Relaxed crystal structures

CaCr2O4 (P21/m), relaxed in r2SCAN:
{"group": "P2_1/m", "cell": {"a": 5.058, "b": 5.837, "c": 5.722, "beta": 105.47}, "sites": [["Ca", "2e", 0.1956, 0.25, 0.5036], ["Cr", "2e", -0.0165, 0.25, 0.9837], ["Cr", "2b", 0.5, 0, 0], ["O", "2e", 0.373, 0.25, 0.1752], ["O", "2e", 0.4038, 0.75, 0.1987], ["O", "4f", 0.8965, 0.0034, 0.2013]]}

CaMgV2O4 (R-3m), relaxed in r2SCAN:
{"group": "R-3m", "cell": {"a": 3.103, "c": 30.314}, "sites": [["Ca", "3a", 0, 0, 0], ["Mg", "3b", 0, 0, 0.5], ["V", "6c", 0, 0, 0.247], ["O", "6c", 0, 0, 0.1281], ["O", "6c", 0, 0, 0.381]]}

CaVO2 (Fd-3m), relaxed in r2SCAN:
{"group": "Fd-3m", "origin": 2, "cell": {"a": 9.02}, "sites": [["Ca", "16c", 0, 0, 0], ["V", "16d", 0.5, 0.5, 0.5], ["O", "32e", 0.2582, 0.2582, 0.2582]]}

CaV2O4 (P21/m), relaxed in r2SCAN:
{"group": "P2_1/m", "cell": {"a": 5.039, "b": 5.847, "c": 5.775, "beta": 105.1}, "sites": [["Ca", "2e", 0.1901, 0.25, 0.5022], ["V", "2e", -0.0264, 0.25, 0.9803], ["V", "2b", 0.5, 0, 0], ["O", "2e", 0.3718, 0.25, 0.1749], ["O", "2e", 0.4028, 0.75, 0.2106], ["O", "4f", 0.8924, 0.0055, 0.2072]]}

CaMg3VO5 (R3m), relaxed in r2SCAN:
{"group": "R3m", "cell": {"a": 3.061, "c": 37.693}, "sites": [["Ca", "3a", 0, 0, 0], ["V", "3a", 0, 0, 0.4033], ["Mg", "3a", 0, 0, 0.8019], ["Mg", "3a", 0, 0, 0.1991], ["Mg", "3a", 0, 0, 0.5962], ["O", "3a", 0, 0, 0.7051], ["O", "3a", 0, 0, 0.1039], ["O", "3a", 0, 0, 0.5002], ["O", "3a", 0, 0, 0.8973], ["O", "3a", 0, 0, 0.2941]]}

Ca2MgOsO6 (P21/c), relaxed in r2SCAN:
{"group": "P2_1/c", "cell": {"a": 5.385, "b": 5.542, "c": 9.389, "beta": 125.25}, "sites": [["Ca", "4e", 0.2607, 0.0532, 0.7477], ["Mg", "2a", 0, 0, 0], ["Os", "2d", 0.5, 0, 0.5], ["O", "4e", 0.1714, 0.0256, 0.2585], ["O", "4e", 0.257, 0.6975, 0.0454], ["O", "4e", 0.3561, 0.2159, 0.0473]]}
